Relaxed structures from a DFT study of an O vacancy near the interface of SiO2 on Si3N4

They can include metastable forms and reference structures, such as a clean host or a free molecule. Learned potentials proposed many of the starting structures, and made any amorphous part.

A periodic cell (H11N81O75Si97), relaxed in r2SCAN:
264
Lattice="11.3 0 0 0 11.3 0 0.0291 0.0511 25.4063" pbc="T T T"
Si 9.685 2.841 0.093
O 6.332 10.114 0.1
Si 6.892 8.596 0.229
N 1.791 6.475 0.311
Si 3.247 9.746 0.275
O 9.017 5.92 0.404
N 10.73 7.902 0.428
O 10.359 10.661 0.376
O 11.196 3.17 0.58
O 4.977 5.928 0.794
N 4.217 8.375 0.781
N 1.696 9.293 0.826
Si 1.066 2.039 1.011
N 3.816 11.158 1.045
Si 6.064 4.801 1.154
Si 5.562 10.943 1.231
N 8.522 2.961 1.276
Si 3.433 3.791 1.336
Si 10.034 6.679 1.449
N 6.287 1.102 1.487
O 2.477 2.522 1.667
N 5.046 3.522 1.75
N 6.65 7.936 1.813
Si 1.548 6.156 1.947
N 11.219 5.556 2.002
Si 10.429 11.123 1.98
Si 7.867 1.457 2.055
N 0.408 1.05 2.199
N 2.713 4.968 2.319
N 8.916 0.288 2.417
N 7.156 5.245 2.407
Si 5.069 8.442 2.356
Si 1.341 9.221 2.536
Si 5.576 2.152 2.67
Si 8.107 3.837 2.741
N 11.056 9.777 2.844
N 5.256 10.084 2.754
Si 3.805 11.048 2.846
N 9.157 7.12 2.921
Si 7.412 6.902 2.956
N 1.533 7.567 3.049
H 10.347 9.106 3.111
N 7.128 2.54 3.318
Si 10.992 4.675 3.462
H 3.581 7.019 3.472
N 2.409 10.242 3.457
N 4.344 1.285 3.604
N 0.881 3.49 3.749
N 9.514 3.903 3.707
N 4.428 7.525 3.675
H 9.679 1.257 3.823
Si 0.629 1.774 3.838
Si 2.392 4.28 3.85
N 10.418 1.393 4.53
N 11.186 6.05 4.644
Si 9.666 6.736 4.568
N 6.832 7.35 4.578
N 2.446 5.708 4.725
Si 1.368 6.958 4.711
N 1.943 1.185 4.85
N 3.443 3.549 4.981
Si 3.527 1.883 5.069
Si 1.891 10.756 5.054
H 7.401 2.454 5.181
N 8.48 5.556 5.158
Si 5.247 7.222 5.155
Si 9.049 3.988 5.419
N 0.343 10.417 5.668
Si 10.29 0.331 5.793
N 8.03 2.728 5.943
Si 7.792 6.839 5.938
N 9.258 7.801 5.863
Si 3.318 5.005 5.958
N 4.874 5.684 6.029
N 1.865 7.728 6.206
N 3.081 10.172 6.198
H 10.92 4.912 6.32
N 8.929 10.698 6.289
H 5.562 10.705 6.397
N 5.074 8.297 6.55
N 10.229 4.224 6.599
N 4.167 1.557 6.667
Si 3.361 8.555 6.785
Si 9.296 9.102 6.909
Si 4.287 11.154 6.945
N 10.759 0.859 7.322
N 2.28 5.185 7.368
Si 5.793 5.285 7.444
N 7.004 6.569 7.415
Si 0.382 10.644 7.369
Si 7.466 2.502 7.538
N 6.061 3.558 7.663
Si 1.834 6.814 7.733
N 7.698 9.181 7.765
Si 7.987 10.915 7.754
N 6.798 0.882 7.92
Si 6.331 8.155 7.86
N 10.772 9.303 7.958
Si 4.673 2.56 8.083
N 1.649 0.21 8.155
Si 10.269 3.788 8.213
N 0.604 3.158 8.286
N 3.172 7.713 8.319
Si 0.548 1.495 8.423
N 8.931 2.723 8.494
Si 1.965 4.077 8.631
N 4.227 10.85 8.68
N 3.273 3.105 8.892
N 4.897 5.56 8.859
N 0.595 6.97 8.945
Si 5.668 0.38 9.233
N 8.88 11.187 9.201
Si 0.248 8.622 9.306
Si 4.293 7.036 9.447
Si 2.612 10.97 9.441
N 5.616 8.165 9.476
Si 9.408 1.487 9.595
N 10.229 4.867 9.553
H 5.262 4.996 9.618
N 5.098 1.866 9.712
N 1.708 9.554 9.886
N 11.093 1.282 9.985
H 9.347 4.902 10.044
N 1.708 4.842 10.168
Si 0.245 5.749 10.192
N 6.466 10.668 10.315
Si 3.573 2.305 10.424
N 2.424 0.997 10.682
Si 8.053 11.202 10.687
N 10.903 8.703 10.897
Si 5.867 9.156 10.855
N 8.44 1.604 10.994
N 3.857 6.511 11.045
H 8.791 7.068 11.038
Si 0.654 0.876 11.386
Si 2.922 5.032 11.357
Si 1.172 9.226 11.478
N 3.662 3.483 11.729
N 11.159 6.26 11.833
Si 9.971 7.555 11.766
O 7.041 8.76 11.947
N 4.467 9.191 11.932
Si 3.758 7.654 12.329
N 0.942 10.69 12.293
N 8.702 10.78 12.25
N 2.028 8.025 12.422
Si 9.075 1.196 12.507
N 10.782 1.615 12.619
O 2.223 5.419 12.788
Si 1.139 6.617 12.936
O 5.593 4.747 12.958
Si 7.437 9.958 13.019
N 6.085 11.081 13.061
Si 4.507 3.548 13.28
N 9.618 8.172 13.328
Si 4.61 10.257 13.339
H 10.177 9 13.516
O 5.386 2.256 13.645
O 3.258 11.13 13.555
O 8.029 1.664 13.69
N 4.653 7.068 13.772
Si 1.692 10.754 13.817
Si 6.007 5.977 13.926
O 7.457 6.764 13.902
Si 6.501 1.163 13.986
Si 0.098 1.894 14.163
O 1.144 3.116 14.267
O 0.822 6.872 14.523
Si 8.42 7.951 14.529
O 0.926 0.585 14.645
O 3.573 3.761 14.646
O 1.485 9.434 14.699
N 7.58 9.454 14.67
N 4.854 9.562 14.931
O 10.223 2.128 15.232
O 6.203 5.18 15.34
Si 4.511 7.933 15.264
O 6.401 0.542 15.504
Si 2.232 3.3 15.468
Si 1.512 8.017 15.46
Si 6.299 10.199 15.659
O 3.036 7.642 15.841
O 9.123 7.751 15.974
O 2.437 1.868 16.266
O 5.614 7.41 16.365
O 1.518 4.342 16.555
Si 6.322 5.982 16.734
Si 10.233 1.943 16.828
O 10.489 5.771 16.878
O 0.798 8.221 16.891
O 8.765 1.453 17.23
O 0.1 0.939 17.29
Si 9.296 6.791 17.259
O 6.197 9.964 17.279
Si 1.706 0.872 17.375
O 7.809 6.12 17.376
Si 0.173 4.632 17.466
O 1.99 10.547 17.48
O 10.538 3.329 17.568
O 5.457 5.12 17.755
Si 1.227 9.232 18.098
O 4.693 2.747 18.349
Si 7.971 1.77 18.589
O 7.279 3.236 18.554
O 2.273 1.534 18.747
Si 5.797 3.879 18.715
O 9.676 7.515 18.679
Si 5.858 10.738 18.668
O 4.393 0.116 18.799
O 6.837 0.687 18.811
O 11.118 9.706 18.753
O 0.48 5.04 18.995
Si 3.841 1.608 19.131
O 2.089 8.354 19.189
Si 10.003 8.85 19.56
O 9.021 1.556 19.796
O 8.59 9.596 19.786
O 6.062 9.793 19.984
O 5.729 4.558 20.176
O 3.836 6.521 20.202
Si 2.513 7.441 20.48
Si 0.715 4.952 20.585
O 3.933 2.108 20.663
O 1.79 3.763 20.788
Si 7.409 9.789 20.895
O 1.321 6.416 20.968
Si 4.84 5.569 21.072
O 10.62 8.752 21.074
Si 8.963 0.969 21.299
Si 3.131 3.212 21.521
O 10.633 4.559 21.469
O 10.273 0.085 21.617
O 7.692 11.268 21.567
O 2.91 8.436 21.702
O 3.978 4.522 21.967
O 5.823 6.477 21.956
O 7.368 8.602 22.012
O 8.952 2.385 22.146
Si 10.879 9.976 22.147
O 1.165 10.272 22.33
Si 10.09 3.459 22.547
O 2.706 2.4 22.827
Si 6.856 7.303 22.872
Si 2.218 9.202 22.94
O 11.324 2.595 23.057
O 8.105 6.263 23.252
O 10.191 9.519 23.525
Si 1.474 2.864 23.727
O 1.47 4.559 23.728
O 1.287 8.148 23.757
O 3.689 6.512 23.987
O 3.263 9.818 24.023
O 9.392 4.071 24.076
N 6.158 7.702 24.382
Si 8.285 5.333 24.561
Si 2.539 5.482 24.57
H 9.597 1.636 24.768
O 1.549 1.746 24.904
O 6.911 4.681 25.105
Si 4.706 7.157 25.118
Si 9.95 9.314 25.113
O 3.34 4.207 25.186
O 8.448 8.796 25.245
Si 1.082 8.009 25.355

A periodic cell (H22N162O149Si194, charge +2), relaxed in HSE06:
527
Lattice="11.3 11.3 0 -11.3 11.3 0 0.0291 0.0511 25.4063" pbc="T T T"
O 6.278 10.161 0.139
Si -4.478 8.611 0.232
O -5.011 10.147 0.153
O -2.332 5.917 0.32
Si 6.852 8.648 0.258
Si -8.094 9.732 0.344
Si 3.177 9.757 0.31
O -0.913 10.593 0.307
O 10.48 10.588 0.327
N 1.746 17.759 0.341
N 1.768 6.479 0.359
N -0.61 7.867 0.442
O -2.393 17.25 0.449
N -0.609 19.164 0.42
Si -1.695 2.244 0.691
N -7.129 8.359 0.826
N 4.161 8.415 0.822
O 4.963 17.197 0.773
O -0.24 2.931 0.931
O 4.883 6.001 0.919
N 1.634 9.287 0.873
O -0.17 14.323 0.911
N 1.658 20.565 0.879
Si 1.185 13.32 1.006
Si -1.618 13.676 0.982
Si 1.124 2.004 1.056
N -7.535 11.146 1.115
N 3.742 11.173 1.085
Si 6.111 16.088 1.086
Si -5.312 16.171 1.23
N -3.016 3.1 1.3
Si -5.805 10.915 1.299
Si 5.478 10.929 1.279
N -3.014 14.465 1.344
Si 3.468 15.144 1.307
Si 3.415 3.825 1.361
Si -1.33 6.604 1.399
Si -1.324 17.951 1.446
N -5.062 12.365 1.623
N 6.242 12.353 1.611
O 2.568 13.824 1.624
O -8.778 13.82 1.686
N 5.067 14.818 1.718
N -4.7 7.949 1.815
N 6.613 7.999 1.847
N -2.041 12.232 1.84
N 9.232 12.165 1.823
N -6.282 14.842 1.82
Si -0.694 11.122 1.857
Si 10.59 11.128 1.892
N -0.138 5.502 1.996
Si 1.478 6.137 1.978
N -0.14 16.82 2.017
Si 1.49 17.433 1.972
Si -3.575 12.939 2.092
Si 7.75 12.902 2.079
N 0.652 0.872 2.216
N 0.64 12.209 2.155
N 2.676 16.25 2.319
N 2.646 4.955 2.353
N -4.206 5.282 2.423
Si -6.278 8.414 2.388
Si 5.006 8.444 2.385
N -4.26 16.624 2.521
Si 1.282 9.196 2.575
Si 1.282 20.497 2.582
Si 5.497 13.463 2.722
Si -3.283 3.893 2.813
N -0.346 9.786 2.838
N -6.096 10.056 2.808
N 5.175 10.083 2.798
Si -5.828 13.464 2.762
N -2.174 7.112 2.884
H -1.058 9.072 2.944
Si -7.554 11.012 2.91
Si 3.727 11.04 2.881
Si -3.322 15.251 2.886
N -2.171 18.441 2.929
N -0.339 21.067 2.851
Si -3.924 6.919 2.951
Si -3.928 18.278 2.995
H -1.052 20.359 2.98
N 1.443 7.551 3.081
N 1.452 18.842 3.073
N -4.256 13.864 3.429
N 7.049 13.85 3.414
Si -0.347 4.612 3.458
H 3.616 6.899 3.483
N -8.93 10.175 3.517
N 2.351 10.2 3.499
Si -0.341 15.94 3.486
H 3.592 18.207 3.48
N 4.279 12.581 3.621
N -1.832 3.842 3.746
N -6.914 7.489 3.692
N 4.394 7.505 3.699
N -7.01 12.553 3.659
N 0.852 14.727 3.722
Si 0.683 1.685 3.831
N 0.843 3.417 3.753
Si 0.694 12.998 3.82
N -1.83 15.155 3.76
Si 2.362 15.539 3.844
Si 2.339 4.24 3.873
H -1.589 1.883 4.125
H -1.567 13.223 4.164
N -0.861 1.26 4.438
N -0.848 12.567 4.428
Si -1.662 6.72 4.522
N -0.157 5.996 4.632
N -4.494 7.384 4.567
N 6.814 7.419 4.611
Si -1.661 18.031 4.561
N 2.401 5.674 4.739
Si 1.324 6.92 4.735
N 2.4 16.967 4.716
N -0.155 17.304 4.655
Si 1.334 18.223 4.729
N -9.362 12.435 4.9
N 1.943 12.442 4.881
N 3.403 3.524 5.002
N 3.408 14.825 4.986
N -2.883 5.56 5.095
Si -9.422 10.711 5.107
Si 1.878 10.716 5.1
Si -7.806 13.161 5.125
Si 3.509 13.163 5.1
N -2.89 16.863 5.116
Si -6.071 7.204 5.16
Si 5.226 7.221 5.177
H -3.884 13.759 5.235
H 7.412 13.757 5.208
Si -2.287 4.03 5.466
Si -2.283 15.341 5.496
N 0.313 10.413 5.672
N 0.313 21.699 5.673
N -2.048 7.784 5.831
Si -1.022 11.609 5.784
Si 10.27 11.597 5.78
Si -3.528 6.855 5.91
Si -3.531 18.16 5.944
N -2.041 19.07 5.876
Si 3.299 4.994 5.966
N 4.862 5.666 6.016
N -3.23 14.012 5.979
N 8.061 14.009 5.961
Si 3.294 16.29 5.953
N 4.854 16.962 6.009
N 1.839 7.698 6.22
N -8.233 10.141 6.234
N 3.059 10.141 6.229
N 1.853 18.995 6.208
N -2.383 10.682 6.273
N 8.912 10.669 6.276
H -0.49 5.038 6.39
H -5.75 10.671 6.41
H 5.547 10.664 6.403
H -0.484 16.35 6.416
N -6.242 8.276 6.547
N 5.044 8.279 6.569
N -1.158 4.332 6.671
N -7.132 12.831 6.684
N 4.171 12.826 6.662
N -1.15 15.639 6.69
Si -7.949 8.523 6.795
Si 3.335 8.525 6.807
Si -2.011 9.082 6.892
Si -2.012 20.383 6.916
Si -7.021 11.127 6.966
Si 4.277 11.124 6.957
N -0.574 0.847 7.31
N -0.572 12.155 7.318
N 2.275 5.17 7.374
N -4.31 6.554 7.381
Si 0.345 10.638 7.384
N 2.268 16.466 7.359
Si -5.52 16.572 7.436
Si 5.784 16.567 7.421
N -4.314 17.856 7.409
Si 0.346 21.936 7.382
Si -3.835 13.789 7.572
Si 7.466 13.786 7.551
N -5.241 14.844 7.649
N 6.059 14.841 7.633
N -3.609 9.161 7.733
N 7.681 9.159 7.743
Si -3.321 10.896 7.748
Si 7.968 10.894 7.743
Si 1.828 18.089 7.74
Si 1.819 6.79 7.75
Si -4.977 8.135 7.842
Si 6.311 8.139 7.863
N -4.507 12.168 7.913
N 6.786 12.166 7.903
N -0.546 9.281 7.952
N -0.544 20.581 7.958
N -9.673 11.506 8.134
N 1.622 11.507 8.142
Si -6.627 13.845 8.085
Si 4.676 13.84 8.064
N 0.58 3.159 8.261
Si -1.055 3.797 8.254
N 3.152 7.691 8.332
N 0.576 14.456 8.276
Si -1.053 15.097 8.272
N 3.165 18.986 8.316
Si 0.528 1.494 8.402
Si 0.526 12.792 8.425
N -2.377 2.711 8.508
N -2.376 14.015 8.524
Si 1.954 4.061 8.63
Si 1.955 15.359 8.62
N -7.085 10.839 8.69
N 4.209 10.84 8.683
N 4.89 5.543 8.848
N 3.258 14.373 8.846
N 4.898 16.837 8.837
N 0.575 6.949 8.948
N -8.037 14.385 8.875
N 0.587 18.245 8.939
N -2.422 11.169 9.185
N 8.868 11.164 9.177
Si -5.64 11.666 9.229
Si 5.658 11.663 9.224
Si 0.24 8.605 9.307
Si 0.25 19.901 9.3
Si 4.29 7.019 9.443
N -5.681 8.143 9.45
Si -8.706 10.97 9.422
Si 2.591 10.97 9.429
Si 4.301 18.313 9.428
N 5.605 8.152 9.468
N -1.077 4.85 9.605
Si -1.893 12.761 9.601
Si 9.409 12.753 9.58
N -1.073 16.155 9.615
H -6.034 16.29 9.608
H 5.268 16.276 9.595
N -6.206 13.155 9.699
N 5.093 13.155 9.681
N 1.693 9.552 9.867
N 1.703 20.845 9.859
N -0.209 1.258 9.96
N -0.211 12.569 9.993
H -1.916 4.812 10.164
N 1.715 4.83 10.162
Si 0.25 5.735 10.211
H -1.919 16.142 10.165
N 1.722 16.126 10.155
Si 0.261 17.036 10.207
N -4.832 10.645 10.288
N 6.461 10.65 10.295
Si -7.731 13.598 10.409
Si 3.567 13.596 10.383
Si -3.249 11.175 10.672
Si 8.051 11.174 10.67
N -8.886 12.295 10.657
N 2.412 12.298 10.661
Si -5.423 9.132 10.828
Si 5.868 9.14 10.849
N -0.38 8.687 10.903
N -0.375 19.978 10.891
N 3.875 6.492 11.036
N -2.863 12.87 10.994
N 8.452 12.866 10.984
N 3.87 17.796 11.02
H -2.478 18.332 11.031
H -2.487 7.046 11.053
Si 2.939 5.022 11.342
Si 2.943 16.324 11.337
Si 0.668 0.856 11.355
Si 0.661 12.154 11.393
Si 1.193 9.21 11.47
Si 1.193 20.509 11.461
N 3.727 14.793 11.65
N -7.607 14.78 11.698
N -0.119 6.249 11.846
Si -1.307 7.539 11.777
N -0.109 17.55 11.842
Si -1.306 18.833 11.76
O -4.247 8.732 11.909
O 7.06 8.723 11.907
N -6.816 9.171 11.896
N 4.48 9.174 11.928
N -2.584 10.738 12.215
N 8.73 10.732 12.207
Si -7.515 7.635 12.302
Si 3.783 7.632 12.324
N -10.33 10.676 12.266
N 0.987 10.674 12.292
N 2.054 8.005 12.393
N 2.061 19.315 12.401
Si -2.213 12.444 12.497
Si 9.122 12.441 12.478
N -0.483 1.588 12.58
N -0.527 12.851 12.644
O 2.252 5.411 12.772
O 2.252 16.709 12.773
Si 1.174 6.609 12.932
O -5.651 16.041 12.928
O 5.706 16.051 12.856
Si 1.177 17.916 12.929
Si -3.849 9.926 12.981
Si 7.473 9.905 12.986
N 6.126 11.027 13.036
N -5.189 11.061 13.025
Si 4.654 14.82 13.136
Si -6.738 14.844 13.233
N -1.652 8.167 13.33
Si -6.668 10.24 13.291
Si 4.631 10.242 13.329
N -1.662 19.469 13.304
H -1.097 8.995 13.518
O -8.004 11.132 13.501
O 5.54 13.531 13.452
H -1.109 20.3 13.485
O 3.286 11.137 13.556
O -5.86 13.547 13.574
N -6.606 7.037 13.724
O -3.221 12.915 13.703
O 8.116 12.884 13.69
N 4.697 7.05 13.753
Si 1.725 10.726 13.826
Si -9.566 10.767 13.779
Si -5.245 5.958 13.873
O -3.806 6.754 13.899
Si -4.77 12.446 13.946
Si 6.573 12.417 13.929
Si -5.251 17.257 13.917
O -3.796 18.038 13.909
O 1.379 14.148 13.983
Si 0.149 1.907 14.112
O 1.206 3.117 14.175
Si 0.146 13.125 14.17
O 0.891 6.861 14.52
Si -2.857 7.951 14.518
O 3.746 14.962 14.503
O 0.857 18.207 14.509
Si -2.837 19.232 14.517
O 3.632 3.765 14.588
N -3.706 9.444 14.629
N 7.617 9.428 14.642
O -10.324 11.902 14.606
O 1.616 9.382 14.677
O 0.854 11.758 14.698
O 1.546 20.755 14.673
N -6.425 9.532 14.866
N 4.884 9.545 14.91
O -1.009 2.184 15.183
Si -6.742 7.903 15.212
Si 4.575 7.911 15.247
Si 2.376 14.489 15.217
O -5.092 5.141 15.281
O -0.838 13.648 15.344
O -5.066 16.452 15.33
Si 2.272 3.341 15.386
Si 1.578 19.346 15.428
Si 1.601 7.985 15.464
O -4.889 11.837 15.459
O 6.418 11.83 15.452
Si -4.992 10.195 15.584
Si 6.337 10.185 15.609
O 3.087 18.923 15.797
O 3.119 7.593 15.857
O -2.079 19.046 15.937
O -2.179 7.778 15.971
O 1.64 15.699 16.034
O -8.833 13.236 16.224
O 2.478 13.163 16.204
O -5.652 7.369 16.321
O 5.738 7.417 16.3
O 1.558 4.397 16.439
Si -4.94 5.941 16.669
Si -4.873 17.288 16.696
Si -1.021 2.007 16.777
O -0.773 5.79 16.788
O 0.867 8.216 16.876
O -0.64 17.101 16.859
O 0.911 19.572 16.885
Si -0.815 13.466 16.957
Si -1.981 6.767 17.207
O 6.271 9.945 17.225
O -5.123 9.966 17.189
O 8.799 12.843 17.16
Si 0.565 16.08 17.177
Si -1.886 18.08 17.21
O 0.132 0.991 17.252
O -3.451 6.061 17.295
Si 1.781 12.173 17.348
Si -9.562 12.265 17.331
O -3.354 17.37 17.285
Si 0.238 4.68 17.38
O -9.265 10.647 17.402
O 0.178 12.275 17.352
O -0.689 3.378 17.522
O 2.01 10.549 17.473
O -2.29 13.164 17.464
O -0.2 14.767 17.699
O 5.526 16.383 17.731
O -5.74 16.534 17.789
Si 1.286 20.657 18.03
Si 1.234 9.24 18.085
O 4.768 14.034 18.405
O -6.655 14.22 18.366
O 1.515 16.706 18.351
Si -5.379 10.804 18.547
O -1.619 7.453 18.643
Si 5.942 10.713 18.609
Si 8.045 13.057 18.557
O 7.353 14.529 18.634
O -1.528 18.807 18.634
O -0.207 9.667 18.711
O 4.471 11.376 18.746
O -6.779 11.589 18.718
O -4.237 11.918 18.652
O 6.899 11.98 18.727
O 2.386 12.831 18.705
O -8.992 12.883 18.717
Si -3.275 13.183 18.724
O -4.077 14.573 18.682
Si 5.876 15.165 18.711
O -0.124 21.016 18.735
Si -5.515 15.294 18.77
O 0.599 5.106 18.883
Si 3.936 12.847 19.124
Si -7.435 13.017 19.113
O 2.091 8.41 19.206
O 2.288 19.933 19.159
Si -1.313 8.793 19.51
Si -1.229 20.132 19.538
O -2.751 9.494 19.735
O 9.119 12.754 19.712
O 8.646 9.523 19.815
O -5.297 9.762 19.803
Si 2.001 16.703 19.845
O 6.131 9.779 19.925
O -2.448 13.023 20.111
O 3.814 6.582 20.234
O 5.719 15.886 20.162
O -5.586 15.966 20.224
O 3.553 17.581 20.18
O 2.156 15.236 20.404
Si 0.731 4.973 20.484
Si 2.48 7.48 20.488
Si 2.491 19.036 20.461
O 1.288 17.933 20.635
O 1.836 3.816 20.718
O 4 13.28 20.695
O -7.353 13.448 20.667
Si -3.996 9.68 20.757
O 1.292 6.443 20.925
Si 7.44 9.789 20.88
O -0.708 8.692 21.028
O -0.576 20.047 21.04
Si 4.801 5.641 21.121
Si 4.818 16.764 21.129
Si 9.01 12.265 21.249
O -0.652 4.537 21.275
Si -2.529 12.107 21.431
Si 3.167 14.434 21.426
Si 3.126 3.255 21.512
O -3.792 11.112 21.495
O 7.724 11.279 21.505
O -1.172 11.269 21.623
O 10.292 11.358 21.625
O 2.845 8.468 21.732
O -8.315 8.494 21.764
O -5.703 6.56 21.945
O -4.104 8.547 21.898
O 3.96 4.561 21.995
O 5.75 6.564 22.019
O 7.318 8.668 22.049
O 8.968 13.689 22.022
O 4.034 15.678 22.033
Si -0.503 9.882 22.126
Si -0.413 21.256 22.14
Si -1.259 3.543 22.445
O -10.127 10.264 22.362
O 1.058 10.251 22.366
O 2.299 13.726 22.54
O -2.722 13.15 22.676
O -8.651 13.752 22.805
Si -4.585 7.339 22.858
Si 6.791 7.386 22.917
O -0.02 2.681 22.994
Si -9.075 9.243 23.017
Si 2.149 9.214 22.97
O -0.259 14.079 23.021
O -3.347 6.369 23.218
O -3.277 17.697 23.343
O -1.204 9.396 23.491
Si -1.757 14.058 23.528
O -1.125 20.747 23.492
Si 1.245 14.298 23.592
Si 1.401 2.929 23.681
O -1.986 4.314 23.677
O 1.41 15.942 23.683
O 1.45 4.604 23.774
O 1.249 8.149 23.801
O 1.312 19.454 23.795
O 3.662 6.547 24.044
O -2.279 15.459 23.981
O 3.63 17.833 24.006
O -8.051 9.856 24.097
O 3.168 9.861 24.064
Si -3.009 5.317 24.424
N -5.25 7.78 24.37
N 6.093 7.772 24.437
Si 2.525 5.5 24.608
Si -3.151 16.68 24.599
Si 2.488 16.799 24.578
H 9.499 13.121 24.723
O 1.429 13.249 24.818
O 1.493 1.871 24.906
H -1.718 13.179 24.852
O -4.412 4.725 25.021
Si -6.641 7.154 25.144
Si -1.39 9.231 25.08
Si -1.358 20.577 25.081
O 3.354 4.245 25.219
Si 4.663 7.19 25.178
O 3.289 15.521 25.159
O -4.552 16.108 25.166
O -2.91 8.839 25.307
O 8.416 8.904 25.315
Si 1.047 7.993 25.391
Si 1.052 19.294 25.388
